Relaxed surfaces of Hf4TeO10 (P-1)

Miller indices refer to the conventional cell with roughly a = 14.1 Å, b = 5.2 Å, c = 5.3 Å, alpha = 90.0°, beta = 101.0°, gamma = 99.6°. A slab's termination, or an adsorbate's site, needn't be the most stable one. Unless it was free, the lattice is the bulk crystal's, which may come from another functional.

A (100) slab (8 Hf, 20 O and 2 Te atoms), relaxed in r2SCAN:
30
Lattice="5.1771 0 0 0.0182 5.3443 0 0 0 27.687" pbc="T T F"
Te 2.136 3.176 7.688
O 0.628 2.338 8.314
O 1.808 4.878 8.318
O 3.228 2.922 9.209
O 4.24 0.338 9.299
Hf 4.892 2.01 10.164
Hf 2.783 4.867 10.256
O 1.26 0.778 11.041
O 1.164 3.42 11.062
O 3.843 3.57 11.545
O 3.758 0.912 11.684
Hf 2.281 2.224 12.451
Hf 0.147 4.853 12.454
O 0.798 1.285 13.488
O 1.651 3.955 13.495
O 3.397 2.202 14.192
O 4.249 4.872 14.199
Hf 4.901 1.304 15.233
Hf 2.766 3.933 15.236
O 1.289 5.245 16.002
O 1.205 2.587 16.142
O 3.769 0.035 16.646
O 3.883 2.737 16.625
Hf 2.265 1.29 17.431
Hf 0.155 4.147 17.523
O 0.789 0.475 18.388
O 1.82 3.235 18.478
O 3.239 1.28 19.369
O 4.419 3.819 19.373
Te 2.911 2.981 19.999

A (21-1) slab (32 Hf, 80 O and 8 Te atoms), relaxed in r2SCAN with the first 52 atoms held:
120
Lattice="7.4534 0 0 -3.2507 15.4786 0 0 0 27.457" pbc="T T F"
O 5.008 7.107 11.337
O -2.779 13.569 11.346
O 1.411 7.642 11.492
Hf 2.532 14.36 11.629
Hf -0.667 8.472 11.8
Hf -0.786 14.275 11.887
O 0.897 15.39 11.861
O 5.086 9.572 11.972
O 1.627 0.738 12.053
Te 3.463 2.596 12.067
Hf 3.353 8.307 12.097
Hf 4.344 11.483 12.148
Te 0.031 1.716 12.179
O 1.867 3.574 12.192
O 2.611 10.218 12.273
O -0.653 4.4 12.384
Hf 1.029 5.516 12.358
Hf 0.91 11.318 12.445
Hf 5.165 5.43 12.616
O -1.167 12.148 12.753
O 3.023 6.222 12.899
O 2.689 12.683 12.908
O -0.557 6.799 13.101
O 6.619 0.284 13.189
O 0.12 9.572 13.362
O 4.329 3.696 13.533
O -0.477 14.233 13.924
O 3.732 8.357 14.095
O 0.484 2.166 14.268
O 4.41 11.13 14.355
O 1.163 5.246 14.549
O 0.83 11.707 14.558
O 5.02 5.781 14.704
Hf -1.313 12.499 14.841
Hf 2.942 6.611 15.012
Hf 2.823 12.413 15.099
O 4.505 13.529 15.073
O 1.241 7.711 15.184
Te 7.072 0.735 15.278
Hf -0.491 6.446 15.309
O 1.985 14.355 15.265
O 5.476 1.713 15.404
Hf 0.499 9.622 15.36
Te 0.389 15.333 15.39
O -1.233 8.357 15.485
O 2.956 2.539 15.595
Hf 4.638 3.654 15.57
Hf 4.519 9.457 15.657
Hf 1.32 3.569 15.828
O 2.441 10.287 15.965
O -0.822 4.36 16.111
O -1.156 10.822 16.12
O 2.883 2.235 7.389
O 3.969 11.981 7.675
O 0.656 6.317 7.755
O -2.82 14.907 7.961
O 0.99 15.198 8.129
O 1.437 9.127 8.209
O 5.196 9.384 8.305
Hf 2.083 0.713 8.501
O 5.446 2.456 8.466
Te -0.039 4.837 8.625
O 3.296 6.6 8.571
Hf 3.224 10.433 8.589
O 1.422 11.532 8.587
Hf 6.289 0.554 8.742
Te 3.803 3.302 8.686
O -0.971 12.113 8.8
O 0.485 1.75 8.891
O 5.736 5.58 8.911
Hf -0.244 10.159 8.891
Hf 0.744 13.391 9.044
Hf -2.735 13.138 9.098
Hf 4.908 7.531 9.221
Hf 1.638 7.422 9.285
O 2.709 13.979 9.577
O -0.519 8.112 9.728
O -0.948 14.505 9.747
O 3.08 2.011 9.95
O 3.305 8.677 9.998
O 0.882 5.477 10.211
O 3.912 11.432 10.169
O 6.491 0.64 10.729
O 0.075 10.289 10.85
O 4.324 4.006 11.061
O 0.813 12.987 11.116
O 3.039 4.942 16.341
O -0.472 13.923 16.396
O 3.777 7.64 16.607
O 0.612 1.811 16.728
O 2.971 12.452 17.246
O -0.06 6.497 17.288
O 4.023 0.44 17.507
O 0.547 9.252 17.459
O 4.801 3.424 17.71
O 4.371 9.817 17.729
O 1.143 3.95 17.88
Hf -1.055 10.398 18.236
Hf 2.214 10.507 18.172
Hf 3.109 4.538 18.413
Hf -0.866 4.791 18.359
O -1.884 12.349 18.545
O 6.618 0.701 18.566
Hf 4.096 7.77 18.566
Hf 0.814 1.896 18.715
O 4.823 5.816 18.657
Te 3.892 13.091 18.832
Te 0.049 14.627 18.771
O 2.43 6.397 18.869
Hf 0.628 7.496 18.868
O 0.556 11.329 18.886
Hf 5.02 1.737 18.956
O -1.594 15.473 18.991
O -1.343 8.545 19.152
O 2.415 8.802 19.248
O 2.862 2.731 19.328
O 6.673 3.022 19.496
O 3.196 11.612 19.702
O -0.117 5.948 19.782
O 4.22 0.215 20.068

A (21-2) slab (40 Hf, 100 O and 10 Te atoms), relaxed in r2SCAN with the first 60 atoms held:
150
Lattice="11.6683 0 0 -0.9486 13.9635 0 0 0 27.6363" pbc="T T F"
Hf 3.575 2.387 11.682
Hf 7.646 11.098 11.785
O 2.019 0.79 12.049
O 7.796 0.872 12.047
Te 0.904 5.869 12.013
O 1.924 3.29 12.18
O 0.137 9.533 12.155
O 6.05 9.506 12.186
O 5.905 12.048 12.232
Hf 4.946 13.868 12.218
O 10.938 6.7 12.41
Hf 9.879 8.538 12.41
O 8.441 3.235 12.484
O 4.574 4.203 12.58
O 0.798 11.954 12.599
O 5.82 6.405 12.782
O 8.647 12.618 12.763
O 1.953 7.373 12.878
Hf 0.514 2.07 12.952
O 11.124 3.908 12.952
Hf 4.499 10.703 13.144
O 3.54 12.523 13.13
O 4.344 1.102 13.176
O 10.257 1.075 13.207
O 8.469 7.317 13.182
Te 9.49 4.739 13.35
O 2.597 9.736 13.315
O 8.375 9.817 13.314
Hf 1.799 13.473 13.577
Hf 6.818 8.221 13.68
Hf 8.177 1.716 13.957
Hf 0.58 10.427 14.059
O 6.621 0.119 14.323
O 0.73 0.2 14.322
Te 5.506 5.198 14.287
O 4.739 8.862 14.429
O 6.526 2.619 14.454
O 10.652 8.835 14.46
O 10.508 11.377 14.506
Hf 9.548 13.197 14.493
O 3.871 6.028 14.684
Hf 2.813 7.867 14.684
O 1.375 2.564 14.758
O 9.176 3.532 14.854
O 5.4 11.283 14.873
O 1.581 11.946 15.038
O 10.422 5.733 15.056
Hf 5.117 1.399 15.227
O 4.058 3.237 15.227
O 6.555 6.702 15.153
Hf 9.101 10.032 15.418
O 8.142 11.852 15.405
O 3.191 0.404 15.481
O 8.946 0.431 15.45
O 1.403 6.646 15.456
Te 2.424 4.068 15.624
O 1.309 9.146 15.588
O 7.2 9.065 15.589
Hf 6.401 12.802 15.851
Hf -0.248 7.55 15.954
O 4.294 2.139 7.681
O 10.978 4.213 7.829
O 8.08 11.365 7.781
O 2.059 4.798 8.007
O 8.604 8.282 7.989
O 3.184 13.007 8.078
O 5.89 13.881 8.322
Te 0.441 5.576 8.521
Hf 2.812 2.954 8.565
O 0.995 1.965 8.701
Hf 5.053 0.589 8.814
Hf 6.585 12.086 8.767
Hf 9.046 10.067 8.941
O 10.846 10.695 8.879
O 4.885 10.802 8.857
Te 8.153 6.956 9.24
Hf 10.606 3.002 9.469
Hf 3.015 11.726 9.57
O 6.434 7.53 9.73
O 9.123 1.533 9.81
O 3.188 1.403 9.921
O 1.207 12.686 9.893
O 9.065 4.032 10.011
O 1.591 10.187 9.988
O 7.162 10.244 9.956
Hf 1.278 0.491 10.124
O 3.779 3.883 10.146
O 0.205 4.632 10.187
Hf 5.286 9.278 10.209
O 7.699 12.696 10.331
O 6.523 4.494 10.542
O 1.221 7.005 10.495
O 9.169 7.935 10.49
O 3.816 7.992 10.491
O 4.033 13.204 10.511
O 10.494 13.135 10.635
O 5.743 1.717 10.748
Hf 7.656 2.701 10.732
Hf -0.119 11.215 10.704
O 11.396 1.75 10.983
Te 4.937 5.325 11.01
O 9.551 10.394 11.077
O 3.819 10.437 11.167
Hf 9.787 0.163 11.289
Hf 2.234 8.859 11.35
Hf 1.093 1.077 16.287
Hf 5.209 9.774 16.347
O 10.228 13.463 16.469
Te 10.059 4.612 16.626
O 4.496 13.506 16.559
O 3.6 8.187 16.653
Hf 7.34 7.236 16.904
O 9.253 8.22 16.888
Hf 2.498 12.686 16.933
O 3.554 10.765 17.001
O 11.18 1.945 17.146
O 5.827 2.002 17.146
O 2.107 2.932 17.141
O 8.473 5.443 17.094
O 10.014 10.696 17.126
O 6.348 11.204 17.305
Hf 9.71 0.659 17.428
O 3.123 5.305 17.449
O 11.217 6.054 17.49
Hf 2.05 9.446 17.512
O 5.931 5.905 17.625
O 0.788 13.713 17.648
O 0.14 8.534 17.715
O 1.172 11.214 17.744
O 6.885 13.656 17.68
O 5.873 8.403 17.826
O 8.562 2.406 17.907
Hf -0.636 12.174 18.067
Hf 4.39 6.935 18.167
Te 6.843 2.981 18.396
Hf 5.002 13.833 18.695
Hf 9.943 9.348 18.822
O 9.162 13.098 18.78
O 3.201 13.205 18.758
O 2.333 7.971 18.935
Hf 7.462 11.815 18.869
Te 2.886 4.361 19.116
Hf 0.515 6.982 19.071
O 8.157 10.019 19.315
O 6.392 1.655 19.648
O 1.269 5.138 19.629
O 10.863 10.893 19.559
O 4.018 5.723 19.807
O 5.967 12.535 19.856
O 10.702 7.797 19.955

A (001) slab (16 Hf, 40 O and 4 Te atoms), relaxed in r2SCAN with the first 26 atoms held:
60
Lattice="5.1771 0 0 -2.5054 13.5828 0 0 0 25.2579" pbc="T T F"
O -0.779 6.693 10.645
O 4.312 1.372 10.787
O 1.831 9.884 10.772
Hf 0.268 4.75 11.125
Hf -2.249 13.246 11.082
Te 2.949 8.24 11.172
Hf 2.826 2.555 11.515
Hf 0.337 11.025 11.614
O 1.731 0.843 11.835
O 1.634 5.902 11.896
O -0.842 9.283 11.886
O 3.939 4.159 12.487
O 1.443 12.677 12.488
O 1.284 3.58 12.769
O -1.213 12.098 12.771
O 3.501 1.831 13.423
O 3.569 6.974 13.371
O 1.093 10.355 13.362
Hf 2.39 5.232 13.644
Hf 2.406 0.119 13.742
Te -0.222 8.017 14.086
Hf 2.459 11.508 14.133
Hf -0.202 3.011 14.176
O 0.92 1.302 14.471
O 0.896 6.374 14.486
O -1.672 9.564 14.613
O 1.003 2.997 7.596
O -1.596 11.799 7.601
O 0.901 10.893 7.874
O 3.577 0.753 7.961
O 3.34 5.871 8.004
Hf -0.014 12.639 8.462
Hf 2.164 4.177 8.561
Te -0.521 6.976 8.707
Hf -0.237 1.847 8.802
Hf 2.538 10.749 8.835
O 0.768 5.507 9.144
O 3.323 8.564 9.243
O 1.051 0.436 9.265
O 3.793 3.565 9.659
O 1.463 12.222 9.958
O 1.323 3.268 10.211
O -1.081 11.644 10.192
O 1.403 12.989 15.047
O 3.808 4.613 15.066
O 1.263 4.035 15.3
O -1.066 12.693 15.599
O 4.181 2.239 15.993
O -0.597 7.694 16.015
O 1.958 10.75 16.114
Hf 0.188 5.509 16.422
Hf 0.292 0.827 16.456
Te 3.247 9.281 16.551
Hf 0.563 12.08 16.697
Hf 2.741 3.619 16.796
O 1.655 1.922 17.297
O -0.614 10.386 17.254
O 1.825 5.364 17.383
O 4.323 4.458 17.657
O 1.723 13.26 17.662

A (31-2) slab (40 Hf, 100 O and 10 Te atoms), relaxed in r2SCAN with the first 64 atoms held:
150
Lattice="11.6683 0 0 -5.5508 14.8103 0 0 0 27.5532" pbc="T T F"
O 3.871 4.776 11.579
Hf 0.58 9.218 11.637
Hf 1.799 12.303 11.628
O 4.058 1.935 11.686
O -1.016 7.584 11.788
O 4.739 7.615 11.762
O -1.246 4.428 11.901
Hf 2.813 6.593 11.861
O 6.555 5.37 12.145
Te 2.424 2.694 12.206
O -1.161 10.089 12.224
Hf -4.439 14.424 12.342
O 1.403 5.268 12.437
Hf -2.12 11.889 12.49
O 5.672 12.791 12.458
O -0.219 12.871 12.47
O 5.4 9.939 12.572
O 1.581 10.57 12.837
O 7.2 7.638 12.939
Hf -2.567 8.62 12.919
O 11.129 0.43 12.972
O 1.309 7.718 12.95
Hf -0.248 6.085 13.067
Te 10.108 3.004 13.203
O -3.527 10.42 13.185
O 5.977 0.329 13.264
O 2.11 1.271 13.508
Hf 4.168 13.916 13.548
O -3.671 12.925 13.621
O 2.242 12.894 13.647
O 8.474 3.764 13.723
O 8.66 0.922 13.83
Hf 5.182 8.206 13.781
Hf 6.401 11.291 13.772
O -2.327 6.603 13.906
O 3.586 6.571 13.933
O 3.356 3.415 14.045
Hf 7.415 5.581 14.005
O -0.511 4.357 14.289
Te 7.026 1.682 14.35
O 3.441 9.077 14.368
Hf 0.163 13.412 14.486
O 6.005 4.256 14.581
Hf 2.482 10.877 14.635
O -1.394 11.778 14.603
O 4.384 11.859 14.614
O -1.666 8.927 14.716
O 6.183 9.557 14.981
O 0.133 6.626 15.083
O 5.911 6.706 15.095
Hf 2.035 7.607 15.063
O -1.488 14.228 15.116
Hf 4.354 5.073 15.211
Te 3.042 1.992 15.347
O 1.076 9.408 15.329
O 5.028 14.127 15.408
O 6.712 0.259 15.652
Hf -2.898 12.904 15.692
O 0.931 11.913 15.765
O 6.844 11.881 15.791
O 1.407 2.752 15.867
Hf -1.884 7.194 15.925
Hf -0.665 10.278 15.917
O -3.957 14.72 15.975
O 1.592 7.14 7.446
O 0.987 10.195 7.726
O -3.875 11.743 8.261
O 1.822 0.068 8.379
Te 1.114 5.634 8.438
Hf 1.985 8.761 8.665
O -2.184 9.409 8.698
O 3.778 9.398 8.706
O -1.176 12.567 8.671
Hf -0.504 10.716 8.834
O 8.519 2.043 8.852
O -0.63 6.076 8.935
O -0.412 2.661 9.139
Hf -2.968 13.157 9.241
Hf 0.334 0.724 9.385
O 4.633 14.53 9.363
Hf 7.631 10.236 9.524
Te 9.6 3.341 9.737
O 5.685 5.764 9.729
O 0.095 8.685 9.694
O 6.201 8.681 9.711
Hf -1.779 7.671 9.791
O 2.071 6.307 9.895
O 8.419 6.366 9.925
O 5.82 11.129 10.016
Hf 8.146 0.597 10.281
O -4.834 13.749 10.442
O 1.127 13.895 10.392
O 0.647 11.037 10.455
Hf 4.937 12.828 10.508
Hf 4.485 9.542 10.592
O -3.019 11.535 10.693
O 2.494 8.665 10.819
O 3.445 11.436 10.834
O 6.574 1.52 10.94
Te 5.543 4.32 10.871
Hf 6.847 7.189 10.854
O -3.237 8.711 10.921
O 1.296 1.344 11.072
O 9.379 2.135 11.258
O -2.283 13.945 11.32
Hf 5.176 0.099 11.468
O 3.393 13.927 11.577
O 8.19 5.57 15.976
Hf 0.29 4.588 16.085
O 2.198 5.551 16.233
O 7.755 2.551 16.295
O 4.17 3.343 16.481
O -1.108 3.166 16.613
O 3.152 10.786 16.633
Te -0.078 0.366 16.682
O 8.138 8.061 16.72
O -2.58 10.832 16.734
Hf 4.736 12.307 16.7
O 2.934 7.962 16.86
Hf 6.646 6.668 17.045
Hf 7.098 9.954 16.961
O 4.749 5.748 17.111
O -0.732 8.459 17.098
O -1.213 5.602 17.161
Hf 8.988 4.089 17.272
O 5.764 8.367 17.538
O 3.164 13.131 17.629
O -2.156 13.189 17.658
Te 7.534 1.346 17.817
O 5.382 10.816 17.842
Hf 1.694 11.826 17.762
O 5.898 13.733 17.824
O -0.18 10.811 17.859
Hf 3.953 9.261 18.029
Hf 5.132 3.963 18.168
O 6.95 4.967 18.19
Hf 2.883 6.339 18.312
O 5.878 2.025 18.414
O 0.545 13.421 18.618
O 8.615 2.644 18.701
Hf 0.419 8.781 18.719
O 7.805 10.098 18.847
O 1.09 6.93 18.882
O 2.099 10.088 18.855
Hf -2.07 10.736 18.888
Te -1.199 13.862 19.115
O 3.644 4.618 19.175
O 3.79 7.754 19.292
O -1.072 9.302 19.827
O -1.677 12.356 20.107

A (11-2) slab (40 Hf, 100 O and 10 Te atoms), relaxed in r2SCAN with the first 70 atoms held:
150
Lattice="11.6683 0 0 3.6535 13.4855 0 0 0 28.8538" pbc="T T F"
O 1.924 4.118 11.918
O 13.621 8.259 11.918
O 8.375 10.742 11.934
O 14.266 10.663 11.949
O 5.82 7.289 11.986
O 2.019 1.631 12.21
O 7.796 1.711 12.195
O 8.441 4.114 12.227
O 4.574 5.085 12.158
O 8.469 8.256 12.226
Hf 5.894 0.787 12.527
O 11.124 4.857 12.575
Hf 6.818 9.231 12.564
Hf 12.248 11.469 12.567
Te 9.49 5.743 12.826
O 10.508 12.481 12.847
Hf 12.183 3.045 12.885
O 4.739 9.989 13.195
O 10.652 9.967 13.23
O 5.4 12.45 13.224
O 4.344 2.129 13.269
O 10.257 2.107 13.304
O 13.249 13.132 13.275
Hf 2.813 9.051 13.614
Te 5.506 6.353 13.673
O 8.142 13.1 13.652
Hf 2.748 0.627 13.932
Hf 8.177 2.865 13.934
O 3.871 7.239 13.924
Hf 9.101 11.309 13.972
O 6.526 3.84 14.272
O 10.422 7.011 14.341
O 6.555 7.981 14.272
O 7.2 10.385 14.304
O 12.977 10.464 14.289
O 0.73 1.433 14.55
O 9.176 4.807 14.513
O 6.621 1.353 14.565
O 1.375 3.836 14.581
O 13.072 7.978 14.581
Hf 10.497 0.509 14.881
O 4.058 4.579 14.93
Hf 11.421 8.953 14.919
Hf 5.182 11.191 14.921
Hf 5.117 2.767 15.24
Te 2.424 5.465 15.181
O 3.441 12.203 15.201
O 8.946 1.851 15.623
O 3.586 9.689 15.585
O 9.341 9.711 15.55
O 10.003 12.172 15.579
O 6.183 12.854 15.629
O 3.191 1.829 15.658
Te 10.108 6.075 16.027
Hf 7.415 8.773 15.969
O 12.744 12.822 16.007
Hf 7.35 0.349 16.287
Hf 1.111 2.587 16.289
O 8.474 6.961 16.279
Hf 13.704 11.031 16.327
O 11.129 3.562 16.627
O 11.157 7.703 16.627
O 5.911 10.186 16.644
O 3.356 6.733 16.696
O 11.802 10.107 16.659
O 11.223 1.075 16.919
O 5.332 1.155 16.905
O 5.977 3.558 16.936
O 2.11 4.529 16.868
O 6.005 7.7 16.936
O 10.861 3.831 7.244
O 2.01 4.545 7.151
Te 11.995 5.311 7.41
O 4.357 2.198 7.699
Hf 2.865 3.136 8.404
O 7.836 12.722 8.547
O 12.708 10.888 8.62
O 6.89 0.066 8.688
O 1.058 2.161 8.708
Hf 5.123 0.854 9.065
Hf 10.601 3.275 9.256
O 11.936 5.073 9.289
O 13.215 7.835 9.415
Hf 11.232 11.843 9.423
O 9.114 4.41 9.639
O 3.787 10.439 9.749
O 9.523 10.619 9.694
O 3.772 4.419 9.788
O 9.127 1.918 9.872
O 3.233 1.889 10.045
Hf 13.673 9.817 10.015
O 6.537 5.007 10.123
Hf 7.621 11.693 10.217
Hf 1.32 1.001 10.365
Te 4.979 5.91 10.44
O 5.823 12.689 10.378
Hf 7.685 3.274 10.586
O 5.773 2.318 10.768
Te 12.684 6.857 10.949
O 6.191 10.221 10.905
O 12.326 12.757 10.868
O 8.643 13.314 10.942
O 11.408 2.383 10.982
O 11.763 10.28 10.954
O 10.946 7.575 11.13
O 15.117 13.267 11.062
Hf 9.882 9.391 11.346
Hf 4.505 11.369 11.428
Hf 9.81 0.856 11.558
Hf 3.591 3.168 11.611
Hf 4.338 8.649 17.243
Hf 9.788 10.961 17.296
Hf 3.424 0.449 17.426
Hf 9.716 2.427 17.507
O 8.652 4.243 17.724
O 8.134 12.036 17.791
O 7.835 1.537 17.9
O 1.738 1.596 17.949
Te 6.914 4.961 17.904
O 8.19 9.435 17.872
O 14.608 11.989 17.911
O 10.926 12.546 17.986
O 13.825 9.499 18.086
Hf 11.913 8.544 18.268
Te 2.95 5.908 18.413
Hf 6.61 10.816 18.489
O 5.76 12.614 18.476
Hf 0.309 0.125 18.636
O 13.061 6.811 18.73
Hf 5.925 2.001 18.839
O 4.697 9.929 18.809
O 10.471 9.899 18.982
O 4.142 1.379 19.104
O 4.158 7.399 19.066
O 10.075 1.199 19.16
O 10.484 7.408 19.215
O 6.383 3.983 19.439
Hf 12.02 13.46 19.431
O 7.662 6.745 19.564
Hf 8.997 8.543 19.598
Hf 14.475 10.964 19.789
O 6.872 9.656 20.145
O 6.89 0.93 20.234
O 12.708 11.752 20.166
O 3.747 12.581 20.307
Hf 5.064 8.681 20.45
O 3.573 9.62 21.155
Te 7.603 6.507 21.444
O 8.737 7.987 21.61
O 5.919 7.273 21.702

A (3-10) slab (24 Hf, 60 O and 6 Te atoms), relaxed in r2SCAN:
90
Lattice="5.3444 0 0 -2.2218 18.5722 0 0 0 25.0915" pbc="T T F"
O 1.806 2.639 7.633
O 0.709 7.099 7.613
O 3.546 7.138 7.763
O -0.004 14.125 7.913
Hf -0.61 5.476 7.965
O 0.957 10.075 8.03
O 2.814 14.225 7.962
Te 0.104 1.174 8.139
O 4.527 3.23 8.1
O 3.703 10.52 8.096
O 0.326 17.032 8.052
Hf -0.535 8.748 8.297
Hf -1.363 12.555 8.274
Hf -1.235 15.83 8.45
O 3.089 17.675 8.484
O 2.894 5.026 8.786
O 3.701 0.973 9.066
Te 2.847 2.964 9.128
Hf 2.007 6.852 9.232
O 2.368 12.275 9.459
Hf 1.314 14.022 9.513
O 0.313 5.573 9.573
Hf 2.106 10.247 9.589
Hf 1.338 17.443 9.667
O 0.91 1.394 9.815
O 3.339 8.56 9.833
O -0.314 12.611 9.894
O 0.659 8.446 9.974
O 2.543 15.716 10.001
O -0.115 15.638 10.137
O 2.151 6.39 11.309
O 0.984 10.662 11.352
O 0.089 17.879 11.397
O 3.665 10.672 11.485
O 2.764 17.9 11.481
O 1.24 13.599 11.617
Hf -0.471 8.977 11.676
O 2.576 2.194 11.767
Hf -1.381 16.147 11.77
Hf 0.954 0.988 11.939
Hf -0.438 12.322 11.945
Te 0.148 4.762 12.107
O -1.435 14.091 12.081
O -0.627 6.82 12.209
O -0.034 2.759 12.284
O 3.122 8.64 12.807
O 3.715 4.578 12.883
Te 2.939 6.637 12.985
O 2.301 15.879 13.011
Hf 1.303 17.649 13.146
Hf 2.133 10.411 13.153
O 0.511 9.204 13.324
Hf 2.247 13.824 13.322
Hf 3.559 2.422 13.416
O -0.374 16.372 13.474
O 4.767 0.726 13.606
O 3.446 12.07 13.611
O 2.103 0.737 13.74
O 0.777 12.092 13.695
O 0.936 5.009 13.782
O 0.98 14.333 14.955
O 2.428 2.953 15.117
O -1.677 14.255 15.091
O 1.18 17.36 15.198
O -0.251 2.839 15.258
O 2.177 10.005 15.276
Hf -0.472 12.528 15.425
Hf 0.981 1.152 15.503
O 2.774 5.826 15.519
Hf -0.448 15.949 15.579
O -1.503 17.696 15.632
Hf 1.08 4.547 15.859
Te 0.24 8.435 15.963
O -0.614 10.426 16.026
O 0.193 6.372 16.305
O 3.121 12.295 16.607
Hf 2.101 14.14 16.642
Hf 3.622 2.65 16.795
Hf 2.228 17.416 16.818
O 4.729 0.879 16.996
O 3.905 8.168 16.992
Te 2.983 10.225 16.952
O 0.539 12.939 17.039
O 2.13 1.323 17.061
Hf 3.698 5.923 17.126
O 3.396 15.745 17.129
O 0.87 15.846 17.178
O -0.458 4.26 17.328
O 2.379 4.3 17.478
O 1.281 8.759 17.459
